Relaxed point defects in Zr5O2N (C2/c)

Each is one defect in a periodic cell, named by the atoms that it adds and removes. Nearby atoms may have rearranged, and its site needn't be the most stable one. Unless it was free, the lattice is the bulk crystal's, which may come from another functional.

One N vacancy (N7O16Zr40), relaxed in r2SCAN:
63
Lattice="2.9748 5.6247 -7.8095 2.9748 -5.6247 -7.8095 -5.0001 0 -15.6125" pbc="T T T"
Zr 0.22 0.967 -29.211
Zr 1.237 0.917 -26.154
O 2.915 0.011 -24.9
Zr -0.764 -3.737 -23.837
Zr -0.805 1.838 -23.843
Zr 2.213 0.988 -22.997
Zr -0.252 -0.911 -22.26
O -1.48 -2.821 -21.922
O -1.488 2.803 -21.927
Zr -2.765 0.938 -21.469
O 1.429 -0.01 -21.002
Zr 0.18 -3.74 -20.665
Zr 0.184 1.897 -20.67
Zr 3.201 0.99 -19.959
Zr -2.265 3.807 -19.955
Zr -2.278 -1.826 -19.939
N -3.509 0.017 -19.523
Zr 0.722 -0.987 -19.09
Zr -1.731 0.916 -18.358
O -2.964 -2.804 -18.009
O 2.499 -0.003 -18.042
O -2.989 2.816 -18.047
Zr 1.223 -3.75 -17.568
Zr 1.224 1.87 -17.566
O -0.06 0.011 -17.099
Zr -1.294 -1.888 -16.776
Zr 4.15 0.959 -16.833
Zr -1.3 3.726 -16.778
Zr 1.713 -0.985 -16.048
N 0.476 -2.803 -15.614
N 0.474 2.803 -15.618
Zr -0.763 0.985 -15.184
Zr 2.25 -3.726 -14.454
Zr 2.243 1.888 -14.456
Zr -3.2 -0.959 -14.399
O 1.009 -0.011 -14.133
Zr -0.274 -1.87 -13.666
Zr -0.274 3.75 -13.663
O 3.939 -2.816 -13.184
O -1.549 0.003 -13.19
O 3.913 2.804 -13.223
Zr 2.681 -0.916 -12.874
Zr 0.227 0.987 -12.141
N -1.013 -2.812 -11.711
N 4.459 -0.017 -11.709
N -1.013 2.812 -11.711
Zr 3.214 -3.807 -11.276
Zr -2.251 -0.99 -11.272
Zr 3.227 1.826 -11.292
Zr 0.766 -1.897 -10.562
Zr 0.769 3.74 -10.567
O -0.479 0.01 -10.229
Zr 3.715 -0.938 -9.763
O 2.437 -2.803 -9.305
O 2.429 2.821 -9.31
Zr 1.202 0.911 -8.971
Zr -1.263 -0.988 -8.235
N 2.975 0 -7.809
Zr 1.755 -1.838 -7.389
Zr 1.714 3.737 -7.395
O -1.965 -0.011 -6.331
Zr -0.287 -0.917 -5.077
Zr 0.73 -0.967 -2.02
